Relaxed structures: Fm-3m SrO(100) on R-3c Cr2O3(01-12)

2 cells of SrO(100) on 1 of Cr2O3(01-12), with [010] along [2-1-10]; the film is strained by +4.2% and −4.0% in the plane and +0.3% along its normal. The learned potential PET-MAD placed the film on the substrate, for up to three pairs of terminations. DFT then relaxed up to 6 Å on each side of the interface, with the rest of the substrate held and the rest of the film rigid, and the same atoms of each slab alone.

The interface (20 Cr, 44 O and 14 Sr atoms), relaxed in r2SCAN+rVV10:
78
Lattice="4.943 0 0 0 5.364 0 0 0 48" pbc="T T F"
O 1.731 1.158 7.053
O 0.745 3.84 7.053
Cr 0.157 0.255 7.471
Cr 2.318 2.937 7.472
O 3.984 1.758 8.029
O 3.434 4.441 8.029
Cr 2.506 0.574 8.843
Cr 4.911 3.255 8.842
O 1.702 2.498 9.285
O 0.773 5.18 9.285
O 3.235 0.728 10.623
O 4.181 3.41 10.623
Cr 2.47 2.636 11.018
Cr 0.002 5.317 11.017
O 0.951 1.416 11.776
O 1.52 4.098 11.776
Cr 2.471 0.296 12.479
Cr 0 2.978 12.479
O 3.232 2.116 12.89
O 4.183 4.798 12.89
O 1.711 0.311 14.285
O 0.76 2.993 14.285
Cr 2.471 2.131 14.697
Cr 0 4.813 14.697
O 3.992 1.011 15.4
O 3.422 3.693 15.4
Cr 0 2.573 16.104
Cr 2.471 5.255 16.104
O 1.711 1.712 16.515
O 0.76 4.394 16.515
O 4.183 2.588 17.91
O 3.232 5.27 17.91
Cr 2.471 1.727 18.321
Cr 0 4.409 18.321
O 0.953 0.605 19.024
O 1.518 3.287 19.024
Cr 4.938 2.166 19.717
Cr 2.477 4.848 19.717
O 3.237 1.304 20.141
O 4.177 3.986 20.141
O 0.727 2.158 21.519
O 1.745 4.84 21.519
Cr 2.456 1.306 21.943
Cr 0.015 3.988 21.943
O 4.007 0.192 22.783
O 3.407 2.874 22.783
Cr 0.027 1.803 23.407
Cr 2.444 4.485 23.407
O 1.647 0.854 23.651
O 0.824 3.536 23.65
O 4.805 1.815 25.474
Sr 2.426 2.05 25.489
O 2.608 4.497 25.474
Sr 0.043 4.732 25.488
Sr 4.923 1.953 28.038
Sr 2.489 4.635 28.038
O 2.446 1.906 28.056
O 0.023 4.588 28.055
Sr 2.47 1.929 30.609
O 4.942 1.929 30.609
O 2.47 4.611 30.609
Sr 4.942 4.611 30.609
O 2.47 1.929 33.192
Sr 4.942 1.929 33.192
Sr 2.47 4.611 33.192
O 4.942 4.611 33.192
Sr 2.47 1.929 35.776
O 4.942 1.929 35.776
O 2.47 4.611 35.776
Sr 4.942 4.611 35.776
O 2.469 1.923 38.359
Sr 4.941 1.932 38.359
Sr 2.469 4.615 38.359
O 4.941 4.605 38.359
O 4.94 1.916 40.841
O 2.469 4.598 40.841
Sr 2.469 1.927 40.915
Sr 4.941 4.609 40.915

The strained slab of Fm-3m SrO(100) alone (14 O and 14 Sr atoms), relaxed in r2SCAN+rVV10:
28
Lattice="4.943 0 0 0 5.364 0 0 0 28.8" pbc="T T F"
Sr 2.469 1.913 6.695
Sr 4.94 4.595 6.695
O 4.941 1.876 6.756
O 2.469 4.557 6.756
O 2.469 1.9 9.218
Sr 4.941 1.903 9.244
Sr 2.469 4.585 9.245
O 4.941 4.582 9.218
Sr 2.47 1.902 11.818
O 4.941 1.902 11.818
O 2.47 4.584 11.818
Sr 4.941 4.584 11.818
O 2.47 1.902 14.401
Sr 4.941 1.902 14.401
Sr 2.47 4.584 14.401
O 4.941 4.584 14.401
Sr 2.47 1.902 16.984
O 4.941 1.902 16.984
O 2.47 4.584 16.984
Sr 4.941 4.584 16.984
O 2.469 1.896 19.568
Sr 4.94 1.906 19.568
Sr 2.469 4.588 19.568
O 4.94 4.579 19.568
Sr 2.469 1.901 22.123
O 4.94 1.89 22.05
O 2.468 4.572 22.05
Sr 4.94 4.583 22.123
